Relaxed structures: amorphous SiO2/HfO2 with an oxide layer of 50% Al and 50% Th

Each slab has the added oxide between SiO2 below and HfO2 above. Learned potentials melted, quenched and relaxed it. DFT then relaxed only its middle, for up to 12 steps.

A slab (Al4Hf24O110Si24Th4), relaxed in r2SCAN:
166
Lattice="10.5 0 0 0 10.5 0 0 0 29" pbc="T T F"
O 4.682 3.587 5.241
O 3.889 1.062 5.325
O 5.248 6.187 5.319
O 7.399 4.626 5.353
O 4.439 8.883 5.415
O 2.062 2.992 5.678
Si 5.783 4.693 5.736
O 0.279 1.008 5.758
O 9.86 3.636 5.929
Si 3.622 2.554 5.964
O 8.658 9.953 6.014
O 9.553 6.292 6.087
Si 5.192 7.603 6.113
Si 4.602 10.347 6.122
Si 0.587 2.57 6.25
O 6.201 0.14 6.29
Si 8.778 4.847 6.253
O 6.732 8.081 6.39
O 0.325 8.695 6.525
Si 10.162 10.208 6.555
Si 7.301 9.563 6.793
Si 10.303 7.266 7.179
O 5.727 4.439 7.329
O 4.367 7.405 7.484
O 3.867 2.398 7.584
O 4.069 10.345 7.668
O 8.222 4.952 7.8
O 1.017 6.368 7.795
O 0.714 2.523 7.865
O 10.142 0.188 8.109
O 9.318 7.638 8.423
O 7.586 9.566 8.395
Si 6.739 4.906 8.486
Si 4.22 1.172 8.61
Si 10.347 1.604 8.877
Si 4.479 6.776 8.957
O 5.794 1.413 9.142
O 8.735 2.033 9.053
O 3.213 5.751 9.149
O 5.983 6.151 9.15
Si 1.595 6.012 9.291
Si 8.53 8.675 9.396
O 6.887 3.732 9.629
Si 7.189 2.126 9.702
O 3.121 1.108 9.776
O 0.748 4.841 9.997
O 4.352 7.946 10.018
O 9.613 9.567 10.248
O 0.561 1.897 10.302
O 1.408 7.308 10.301
O 7.648 7.967 10.513
Si 1.994 1.306 10.893
O 7.488 1.606 11.212
O 1.409 10.406 11.434
Si 4.595 8.071 11.61
Si 10.394 9.828 11.612
Th 9.882 4.393 11.727
O 8.227 5.792 11.827
O 5.01 9.576 11.849
Si 1.583 7.409 11.91
Si 7.446 7.223 11.973
O 2.529 2.262 12.052
O 5.801 7.074 12.112
O 3.117 7.734 12.294
O 0.361 8.469 12.4
O 9.405 0.191 12.584
Si 7.976 1.117 12.696
O 1.081 6.061 12.671
O 8.101 8.064 13.179
Al 5.286 10.134 13.443
O 6.882 0.281 13.477
O 8.39 2.44 13.505
Si 3.17 2.05 13.553
O 0.067 3.781 13.562
O 3.785 0.559 13.708
O 4.193 3.22 13.912
Al 0.994 6.137 14.482
O 1.945 2.009 14.624
O 4.873 8.9 14.626
Th 9.688 8.744 14.736
O 9.728 6.243 14.807
O 1.339 7.826 14.909
Al 0.804 3.255 15.024
Al 8.34 2.763 15.249
O 4.372 6.267 15.184
O 1.756 4.76 15.295
O 0.464 10.332 15.508
O 7.605 4.305 15.602
Si 5.17 7.624 15.589
Th 2.6 10.041 15.704
O 6.745 7.311 15.816
Th 3.98 4.205 15.88
O 7.347 1.585 16.039
O 10.026 2.652 16.126
Hf 8.246 6.043 16.099
O 3.767 1.275 16.379
O 9.397 7.877 16.888
O 4.445 8.197 16.969
O 2.591 3.354 17.618
O 4.752 5.49 17.785
O 9.15 5.509 17.841
O 8.829 0.208 17.898
Hf 6.992 1.415 17.889
O 1.794 8.4 17.873
O 1.72 0.65 17.985
Hf 10.305 1.626 18.014
O 1.79 5.842 17.976
O 5.328 0.232 18.099
O 5.526 2.876 18.179
Hf 0.129 7.027 18.215
Hf 3.688 1.699 18.324
Hf 3.424 7.04 18.258
O 8.435 2.683 18.59
O 0.278 3.171 19.233
O 7.079 8.396 19.331
Hf 1.939 4.311 19.386
Hf 5.192 4.444 19.453
Hf 8.945 4.388 19.487
Hf 8.692 9.543 19.538
Hf 1.745 9.709 19.479
O 10.412 8.418 19.62
Hf 5.432 9.457 19.576
O 3.667 8.422 19.662
O 0.022 0.457 19.913
O 3.579 3.166 19.881
O 7.07 5.151 19.877
O 3.461 0.412 19.957
O 7.094 0.43 19.985
O 0.082 5.678 19.956
O 3.553 5.746 19.972
O 1.807 4.502 21.615
O 5.305 4.502 21.614
O 8.801 4.504 21.617
O 1.816 9.753 21.611
O 5.317 9.752 21.616
O 8.812 9.754 21.612
O 1.809 1.782 21.805
O 5.31 1.78 21.812
O 8.809 1.784 21.808
O 1.81 7.031 21.809
O 5.312 7.031 21.811
O 8.811 7.032 21.81
Hf 0.059 0.669 22.091
Hf 3.559 0.668 22.095
Hf 7.06 0.667 22.098
Hf 0.059 5.918 22.098
Hf 3.56 5.918 22.096
Hf 7.059 5.917 22.099
Hf 1.806 3.253 23.198
Hf 5.306 3.255 23.2
Hf 8.806 3.254 23.202
Hf 1.813 8.506 23.197
Hf 5.314 8.505 23.201
Hf 8.813 8.505 23.198
O 0.059 2.107 23.622
O 3.554 2.11 23.621
O 7.058 2.107 23.626
O 0.052 4.55 23.571
O 7.05 4.55 23.575
O 3.555 4.553 23.572
O 0.063 7.359 23.625
O 3.562 7.361 23.621
O 7.064 7.357 23.626
O 0.062 9.801 23.564
O 3.564 9.804 23.572
O 7.065 9.801 23.574

A slab (Al4Hf24O110Si24Th4), relaxed in r2SCAN:
166
Lattice="10.5 0 0 0 10.5 0 0 0 29" pbc="T T F"
O 6.951 3.549 5.223
O 6.337 0.711 5.292
O 8.089 6.135 5.548
O 4.456 2.57 5.593
O 9.718 8.455 5.605
Si 6.037 2.273 5.734
O 7.079 8.586 5.775
O 1.895 8.942 5.757
O 0.237 0.528 5.899
Si 8.378 7.651 6.14
O 2.039 2.406 6.23
Si 7.242 4.876 6.195
Si 0.393 9.435 6.199
Si 6.135 9.835 6.214
O 3.613 6.975 6.284
O 4.548 9.423 6.264
O 5.799 5.492 6.588
Si 3.227 8.515 6.612
O 9.952 2.892 6.721
Si 0.662 1.818 6.806
Si 3.451 2.865 6.849
O 3.433 4.455 7.131
Si 4.321 5.8 7.155
O 6.229 2.314 7.332
O 8.01 4.345 7.539
O 8.595 7.397 7.728
O 6.647 10.227 7.711
O 0.296 9.447 7.812
Si 8.977 3.139 8.003
O 2.76 8.645 8.186
Si 6.831 1.205 8.332
O 3.767 2.085 8.266
O 0.946 1.65 8.416
O 8.358 1.677 8.434
O 4.397 6.359 8.651
Si 1.286 8.733 8.873
Si 9.47 6.864 8.962
O 0.512 7.299 9.05
O 9.851 3.734 9.183
Si 3.333 2.603 9.81
Si 0.899 0.935 9.865
O 6.349 1.21 9.867
O 3.325 4.206 9.853
O 1.423 9.885 9.989
Si 3.939 5.717 10.078
O 8.891 5.977 10.067
O 10.014 0.979 10.615
O 1.989 1.95 10.59
Al 9.817 4.49 10.748
O 2.825 6.697 10.695
O 5.318 5.549 10.91
O 4.276 2.033 10.97
O 0.812 5.162 11.241
Si 5.832 1.738 11.307
O 6.387 3.208 11.792
O 9.377 3.223 11.836
Si 1.618 6.408 11.828
O 0.599 7.686 11.952
Si 9.627 1.658 12.059
Si 6.128 4.835 12.103
O 7.637 5.384 12.325
O 5.895 0.761 12.56
O 8.373 0.881 12.626
O 8.601 8.567 12.664
O 0.365 1.406 13.099
Hf 2.407 1.801 13.072
O 3.256 0.024 13.243
O 2.428 6.181 13.194
Si 10.011 7.922 13.183
O 5.345 4.861 13.493
Hf 7.316 9.885 13.481
O 1.521 3.575 13.739
O 9.712 6.346 13.683
O 4.007 2.749 13.763
Si 8.338 5.496 13.826
O 5.41 9.092 14.226
O 0.184 8.832 14.306
Th 6.173 2.715 14.457
O 8.497 3.982 14.472
Si 3.993 9.837 14.506
Th 3.164 4.819 14.711
O 7.306 6.273 14.747
O 7.298 0.879 14.966
O 1.996 1.54 15.213
Th 0.008 2.859 15.258
O 2.84 8.958 15.275
O 7.899 9.011 15.28
O 4.309 0.579 15.643
Al 1.007 9.415 15.713
O 4.147 6.553 16.036
O 5.094 3.733 16.109
O 10.191 0.3 16.224
Th 6.377 7.525 16.183
O 1.316 4.328 16.254
Si 2.956 1.06 16.442
Hf 8.228 0.039 16.549
O 1.086 7.999 16.804
Hf 3.12 7.768 17.131
O 2.034 10.431 17.181
O 7.815 1.898 17.294
O 4.801 8.939 17.295
O 3.243 2.206 17.583
O 0.23 2.623 17.717
Al 4.721 3.328 17.721
O 7.105 6.087 17.72
O 7.363 9.299 17.943
O 2.043 5.988 18.003
Al 0.887 4.303 18.09
Hf 0.375 0.739 18.409
O 9.893 5.365 18.38
Hf 0.281 7.264 18.535
O 10.133 9.269 18.487
O 5.48 2.139 18.734
O 4.16 4.252 19.073
O 3.979 7.472 19.096
Hf 7.413 2.036 19.21
Hf 8.023 5.784 19.341
Hf 5.277 9.12 19.26
O 9.102 0.799 19.434
O 4.042 0.128 19.641
Hf 3.064 5.768 19.736
Hf 8.456 9.3 19.716
Hf 3.51 1.917 19.784
O 1.636 4.113 19.799
O 9.148 7.402 19.773
O 1.635 0.936 19.866
O 7.323 3.952 19.89
O 6.719 0.191 19.992
O 1.507 7.353 20.021
O 6.68 7.716 19.979
O 5.096 2.237 21.574
O 10.347 2.236 21.567
O 5.097 5.736 21.574
O 10.347 5.737 21.568
O 5.098 9.236 21.573
O 10.348 9.236 21.569
O 2.375 2.231 21.769
O 7.623 2.232 21.769
O 2.375 5.732 21.767
O 7.623 5.732 21.768
O 2.376 9.232 21.765
O 7.625 9.231 21.769
Hf 1.263 0.481 22.053
Hf 6.512 0.48 22.058
Hf 1.262 3.982 22.052
Hf 6.511 3.982 22.058
Hf 1.262 7.481 22.051
Hf 6.511 7.481 22.058
Hf 3.848 2.23 23.158
Hf 9.1 2.231 23.153
Hf 3.847 5.731 23.158
Hf 9.099 5.731 23.154
Hf 3.847 9.23 23.157
Hf 9.1 9.23 23.155
O 5.143 0.483 23.53
O 10.394 0.485 23.525
O 5.143 3.983 23.532
O 10.394 3.983 23.524
O 5.143 7.484 23.532
O 10.395 7.484 23.526
O 2.703 0.481 23.58
O 7.954 0.481 23.581
O 2.702 3.982 23.58
O 7.954 3.982 23.58
O 2.701 7.481 23.579
O 7.954 7.481 23.582

A slab (Al4Hf24O110Si24Th4), relaxed in r2SCAN:
166
Lattice="10.5 0 0 0 10.5 0 0 0 29" pbc="T T F"
O 7.549 8.555 5.144
O 9.002 6.321 5.325
O 10.416 8.448 5.281
O 5.518 10.246 5.488
O 6.22 2.295 5.676
Si 8.935 7.883 5.685
O 3.552 1.296 5.786
O 8.865 1.651 5.869
O 2.024 6.709 5.938
O 2.268 9.375 5.897
O 0.997 1.225 6.014
O 8.237 4.099 6.135
O 0.493 4.634 6.084
Si 5.123 1.172 6.166
Si 1.264 8.144 6.185
Si 6.49 9.203 6.223
Si 2.34 0.419 6.42
Si 7.66 2.62 6.388
Si 9.44 5.14 6.354
Si 10.136 1.412 6.839
Si 1.809 5.321 6.804
O 3.163 4.462 7.107
O 5.609 8.139 7.079
O 8.773 8.165 7.294
O 7.305 10.165 7.271
O 9.89 0.076 7.717
O 0.75 8.021 7.734
O 5.156 1.197 7.804
O 9.471 5.821 7.831
O 10.246 2.674 7.868
O 2.434 0.303 8.03
O 7.465 2.416 7.992
Si 8.641 9.618 7.996
O 1.423 5.681 8.357
O 5.323 3.706 8.504
Si 4.047 4.688 8.499
O 4.529 6.225 8.51
Si 0.167 6.698 8.53
Si 5.025 7.752 8.555
Si 6.013 2.256 8.701
O 3.753 8.69 8.971
Si 2.921 10 9.37
Si 10.261 2.728 9.539
O 8.378 9.371 9.576
O 6.159 7.931 9.663
O 3.303 4.482 9.878
O 1.335 2.8 9.958
O 10.328 7.019 10.023
O 9.366 3.968 10.179
O 5.964 1.897 10.259
O 1.666 9.612 10.3
O 3.912 0.297 10.414
O 9.71 1.426 10.353
Si 7.294 8.631 10.532
Si 2.443 3.56 10.858
Si 4.687 1.476 11.187
O 8.015 7.416 11.349
Si 9.608 7.123 11.439
O 3.552 2.562 11.547
O 6.65 9.645 11.582
Si 9.046 4.188 11.795
O 1.758 4.489 11.944
O 2.841 7.586 11.904
Si 9.79 1.375 12.009
O 10.25 8.421 12.128
O 9.637 5.69 12.185
Hf 1.488 9.241 12.184
O 0.578 0.525 12.489
O 8.339 0.841 12.523
O 9.831 2.944 12.505
O 7.574 4.392 12.45
O 5.435 1.091 12.6
Al 2.257 5.993 12.592
Si 6.886 0.209 12.785
Al 4.176 7.514 13.117
O 5.89 7.509 13.24
O 3.859 5.732 13.324
O 0.989 6.683 13.534
Th 7.304 6.134 13.922
O 3.389 8.887 14.086
O 6.702 10.302 14.313
O 9.142 7.636 14.653
Si 0.192 6.993 14.876
Th 4.569 0.238 15.159
O 3.184 2.08 15.2
O 10.294 0.61 15.287
Th 3.813 4.365 15.353
O 6.021 5.205 15.526
O 2.685 6.181 15.482
O 0.934 8.366 15.473
O 10.497 5.689 15.796
Hf 9.57 9.419 15.946
Hf 3.049 7.971 16.119
O 5.004 8.741 16.133
Th 1.179 1.664 16.673
O 2.858 10.18 16.808
O 2.21 3.877 17.044
O 8.002 10.011 17.055
O 5.396 0.573 17.381
O 4.75 3.552 17.433
O 4.319 6.681 17.42
O 10.151 3.472 17.461
O 7.075 7.134 17.478
O 9.774 7.773 17.455
O 7.159 3.472 17.591
Hf 0.766 5.228 17.605
O 0.129 10.216 17.638
O 1.759 7.233 17.708
Hf 6.324 8.993 17.722
Hf 6.125 5.301 17.78
Al 6.084 2.102 18.134
Al 0.772 8.636 18.298
O 2.433 1.733 18.664
Hf 3.605 0.059 18.861
Hf 8.76 3.43 18.927
Hf 8.941 0.064 19.023
O 7.58 1.569 18.989
Hf 3.412 3.539 18.969
Hf 8.629 7.142 19.006
O 7.636 5.311 19.139
Hf 3.325 6.972 19.104
O 2.273 5.226 19.202
O 4.902 8.895 19.243
O 2.34 9.003 19.196
O 10.111 5.448 19.286
O 7.606 8.921 19.335
O 10.046 1.777 19.484
O 4.873 1.927 19.482
O 4.863 5.288 19.462
O 10.131 8.759 19.618
O 3.716 0.076 21.121
O 8.966 0.075 21.113
O 3.711 3.58 21.123
O 8.963 3.583 21.113
O 3.712 7.077 21.123
O 8.963 7.075 21.113
O 0.993 0.072 21.312
O 6.24 0.074 21.314
O 0.991 3.571 21.315
O 6.238 3.575 21.318
O 0.991 7.071 21.317
O 6.24 7.074 21.319
Hf 5.128 1.824 21.607
Hf 10.381 1.821 21.597
Hf 5.126 5.325 21.608
Hf 10.377 5.322 21.6
Hf 5.129 8.825 21.606
Hf 10.38 8.82 21.598
Hf 2.463 0.07 22.704
Hf 7.717 0.073 22.699
Hf 2.461 3.57 22.707
Hf 7.715 3.575 22.701
Hf 2.463 7.07 22.707
Hf 7.716 7.073 22.702
O 1.316 1.819 23.128
O 3.759 1.824 23.078
O 6.571 1.823 23.128
O 9.011 1.826 23.067
O 1.315 5.319 23.13
O 3.756 5.325 23.081
O 6.569 5.324 23.131
O 9.009 5.327 23.074
O 1.316 8.822 23.129
O 3.758 8.823 23.078
O 6.57 8.826 23.129
O 9.011 8.823 23.069

A slab (Al4Hf24O110Si24Th4), relaxed in r2SCAN:
166
Lattice="10.5 0 0 0 10.5 0 0 0 29" pbc="T T F"
O 5.884 4.93 5.228
O 6.747 2.186 5.314
O 7.482 9.965 5.38
O 4.007 6.961 5.512
O 6.456 7.503 5.526
O 4.28 2.982 5.677
O 2.08 8.963 5.72
O 2.395 1.121 5.796
O 1.597 6.34 5.849
Si 5.82 3.424 5.883
O 1.711 3.65 5.88
Si 5.43 6.338 5.955
Si 7.099 0.85 6.18
Si 2.645 7.499 6.202
O 8.898 7.745 6.238
Si 7.484 8.54 6.192
Si 2.865 2.581 6.317
O 9.919 5.189 6.299
Si 1.023 4.974 6.491
Si 1.762 10.338 6.551
O 0.201 0.15 6.88
O 5.765 0.5 7.08
Si 9.241 6.435 7.129
O 8.332 1.097 7.2
O 6.34 3.605 7.424
O 5.428 6.012 7.57
O 7.07 8.876 7.74
O 7.943 5.783 7.82
O 2.886 7.628 7.806
O 3.097 2.569 7.916
Si 9.657 0.679 8.01
O 2.472 10.2 7.994
O 1.308 4.886 8.093
Si 6.574 5.019 8.207
O 10.321 6.966 8.25
Si 6.027 9.979 8.331
Si 3.154 8.936 8.728
O 10.076 2.051 8.805
Si 2.383 3.782 8.863
O 4.735 9.194 8.858
O 9.522 10.054 9.161
O 6.387 0.453 9.602
O 3.653 4.294 9.738
Si 0.746 7.239 9.675
O 6.455 4.968 9.761
O 1.954 8.432 9.791
O 1.426 3.138 9.994
Si 10.373 2.815 10.157
O 9.432 4.101 10.483
O 1.337 6.027 10.557
O 10.023 7.875 10.614
Si 9.695 9.475 10.649
O 4.496 2.029 10.917
Si 5.645 0.856 11.017
Si 4.033 3.598 11.209
Al 6.204 5.624 11.302
O 10.102 1.963 11.485
O 8.331 9.502 11.508
O 5.048 9.93 11.548
O 0.401 10.092 11.558
O 5.879 7.337 11.77
O 7.922 5.704 11.878
O 5.2 4.41 11.991
Si 9.051 4.523 12.008
O 6.69 1.375 12.135
O 2.71 3.847 12.112
Al 1.631 5.226 12.075
Si 0.268 0.913 12.493
Si 5.17 8.633 12.503
O 10.387 5.155 12.74
Th 8.229 7.807 12.861
O 8.507 3.424 13.041
O 1.612 1.43 13.147
O 3.757 8.471 13.23
O 9.68 0.56 13.701
O 2.127 5.854 13.674
O 6.281 8.905 13.738
Th 7.331 1.968 14.06
O 10.246 7.917 14.153
O 4.146 0.79 14.417
O 7.538 6.413 14.523
Al 3.513 9.653 14.464
O 4.948 6.037 14.692
Al 3.364 5.364 14.844
Hf 2.522 1.877 14.866
O 6.527 3.834 14.953
Si 6.364 5.411 15.138
Th 0.338 5.864 15.11
Hf 10.262 9.674 15.079
O 1.858 9.906 15.057
O 3.224 3.661 15.272
O 8.283 9.284 15.478
O 0.599 2.417 15.648
Th 6.404 8.431 16.108
O 4.113 9.027 16.069
O 8.626 1.643 16.244
O 2.417 6.2 16.184
O 9.372 4.308 16.279
Si 9.835 2.743 16.546
O 6.506 5.989 16.687
O 9.774 6.877 16.813
O 2.673 1.161 16.927
O 0.342 9.553 17.006
Hf 2.517 9.584 17.244
O 6.49 0.091 17.65
Hf 8.248 5.425 17.721
O 1.574 4.252 17.751
O 7.27 3.641 17.936
O 9.877 2.546 18.201
Hf 2.914 2.74 18.154
Hf 2.775 6.092 18.2
O 7.77 7.527 18.215
Hf 8.201 1.07 18.258
Hf 10.011 8.233 18.29
O 4.176 4.457 18.408
O 4.479 7.221 18.369
O 1.603 7.904 18.375
O 3.659 9.918 18.834
O 9.11 9.963 18.816
O 4.574 2.072 19.125
O 9.576 5.459 19.174
Hf 5.867 3.664 19.279
Hf 5.348 0.22 19.371
Hf 0.43 4.033 19.422
Hf 6.101 7.306 19.405
O 1.81 2.403 19.728
O 7.049 1.838 19.794
O 6.808 5.474 19.787
O 1.832 5.486 19.896
O 6.543 9.144 19.929
O 0.464 0.325 21.489
O 5.716 0.323 21.491
O 0.461 3.813 21.499
O 5.712 3.812 21.493
O 0.463 7.311 21.488
O 5.714 7.313 21.486
O 2.989 0.316 21.68
O 8.239 0.319 21.687
O 2.986 3.812 21.693
O 8.237 3.816 21.696
O 2.985 7.309 21.677
O 8.236 7.317 21.684
Hf 1.869 2.063 21.979
Hf 7.121 2.067 21.981
Hf 1.869 5.56 21.978
Hf 7.121 5.565 21.975
Hf 1.873 9.063 21.966
Hf 7.124 9.067 21.974
Hf 4.455 0.312 23.07
Hf 9.709 0.317 23.074
Hf 4.457 3.81 23.076
Hf 9.705 3.815 23.082
Hf 4.454 7.31 23.065
Hf 9.705 7.316 23.071
O 5.745 2.064 23.45
O 0.495 5.567 23.45
O 5.745 5.564 23.442
O 0.497 9.067 23.433
O 5.745 9.064 23.438
O 0.497 2.062 23.453
O 3.306 2.058 23.505
O 8.557 2.065 23.509
O 3.307 5.565 23.502
O 8.555 5.571 23.504
O 3.306 9.06 23.491
O 8.558 9.066 23.502

A slab (Al4Hf24O110Si24Th4), relaxed in r2SCAN:
166
Lattice="10.5 0 0 0 10.5 0 0 0 29" pbc="T T F"
O 0.84 8.941 5.178
O 9.098 7.178 5.421
O 3.725 9.862 5.441
O 5.346 7.885 5.497
O 6.382 10.398 5.632
O 1.665 0.791 5.745
O 8.989 4.465 5.683
O 8.192 1.866 5.838
O 2.261 3.598 5.909
O 4.191 5.452 5.874
O 6.791 5.821 5.898
Si 2.143 9.735 5.882
Si 9.937 8.491 5.957
O 8.937 9.77 6.047
Si 5.168 9.394 6.065
Si 8.383 5.905 6.167
Si 7.77 0.373 6.346
Si 5.375 6.476 6.296
Si 1.586 2.216 6.507
Si 9.028 3.075 6.535
O 0.037 2.566 6.713
Si 2.922 4.879 6.701
O 1.899 6.135 6.94
O 2.336 8.826 7.244
O 10.449 7.977 7.412
Si 1.474 7.513 7.72
O 5.347 9.317 7.694
O 8.534 5.994 7.792
O 7.542 0.557 7.941
O 2.355 1.893 7.894
O 5.153 6.781 7.893
O 8.458 3.424 8.033
O 3.437 4.273 8.132
Si 5.214 8.133 8.808
Si 2.932 2.97 8.947
Si 8.52 4.809 8.903
Si 7.117 10.086 9.225
O 1.669 7.708 9.319
O 6.774 8.47 9.313
O 4.345 2.416 9.512
O 9.934 4.81 9.794
O 5.821 0.29 9.874
O 7.298 4.814 9.909
O 4.192 8.25 10
O 1.897 2.974 10.212
Al 2.614 8.911 10.201
O 8.348 10.247 10.246
O 3.092 0.249 10.257
Si 4.534 1.059 10.348
Si 10.249 4.944 11.362
Al 7.088 4.787 11.597
Th 1.34 1.486 11.724
O 0.99 5.962 11.727
O 1.768 9.343 11.751
Si 8.546 10.266 11.844
O 9.964 0.6 11.923
O 4.816 1.486 11.895
O 8.837 5.585 12.04
O 6.01 6.101 12.061
O 0.061 3.585 12.243
O 6.774 3.264 12.393
O 8.722 8.759 12.435
O 7.342 0.642 12.553
Si 6.183 1.801 12.785
Al 8.918 7.15 13.032
Si 1.368 6.388 13.261
Si 2.17 9.159 13.303
O 2.48 7.564 13.448
Si 5.997 6.663 13.53
O 3.16 10.349 13.793
O 10.413 6.739 13.912
O 5.391 8.148 13.91
O 7.555 6.716 14.095
O 1.929 5.15 14.152
O 0.482 1.561 14.304
O 5.556 1.679 14.294
O 0.846 9.409 14.259
O 5.441 5.591 14.622
Th 10.462 3.777 14.656
O 7.522 9.325 15.045
O 3.042 2.808 15.111
O 8.401 4.154 15.107
Si 0.76 0.236 15.187
Si 6.018 8.833 15.245
Hf 3.966 1.052 15.343
Th 3.698 4.707 15.799
Hf 7.325 5.491 15.947
O 5.207 9.969 16.047
O 1.999 0.475 16.193
O 10.137 10.322 16.328
O 8.972 6.882 16.366
O 6.085 7.559 16.418
Hf 8.745 8.815 16.482
O 0.562 4.623 16.603
O 3.462 7.139 16.637
O 5.706 4.269 16.754
O 4.414 1.482 17.449
Th 1.05 7.02 17.49
Si 4.81 7.448 17.484
O 10.023 2.167 17.894
O 7.725 4.972 17.927
O 7.497 9.491 17.874
O 2.511 5.121 17.995
Hf 0.844 0.473 18.138
O 1.893 9.13 18.131
Hf 5.87 0.3 18.174
O 7.016 2.05 18.202
O 1.994 2.154 18.206
O 9.882 8.454 18.28
Al 6.359 3.756 18.372
O 4.783 8.824 18.363
Hf 0.756 3.786 18.472
O 5.042 6.3 18.601
O 0.028 5.829 18.974
O 4.759 3.665 19.309
Hf 3.518 2.045 19.492
Hf 8.656 2.003 19.495
O 9.852 0.277 19.566
Hf 3.596 5.375 19.644
Hf 8.656 5.432 19.627
Hf 8.556 9.14 19.617
Hf 3.228 9.184 19.615
O 4.626 0.359 19.772
O 9.814 3.66 19.899
O 2.549 7.234 19.943
O 2.082 0.355 20.026
O 7.324 0.265 20.072
O 2.229 3.781 20.126
O 7.313 3.804 20.071
O 7.772 7.265 20.058
O 3.357 2.02 21.732
O 8.605 2.031 21.724
O 3.359 5.526 21.73
O 8.609 5.517 21.723
O 3.355 9.023 21.731
O 8.603 9.019 21.723
O 0.831 2.025 21.918
O 6.079 2.025 21.918
O 0.834 5.525 21.923
O 6.082 5.523 21.916
O 0.829 9.024 21.917
O 6.078 9.025 21.919
Hf 1.948 0.274 22.214
Hf 7.195 0.274 22.206
Hf 1.951 3.774 22.214
Hf 7.202 3.774 22.209
Hf 1.95 7.275 22.216
Hf 7.197 7.274 22.206
Hf 4.617 2.022 23.314
Hf 9.864 2.023 23.307
Hf 4.619 5.522 23.312
Hf 9.863 5.521 23.309
Hf 4.613 9.022 23.314
Hf 9.862 9.022 23.307
O 0.512 0.273 23.736
O 3.322 0.273 23.686
O 5.765 0.274 23.738
O 8.572 0.275 23.672
O 0.516 3.772 23.738
O 3.328 3.775 23.684
O 5.769 3.773 23.736
O 8.575 3.776 23.684
O 0.514 7.275 23.739
O 3.325 7.275 23.687
O 5.767 7.272 23.735
O 8.573 7.271 23.675
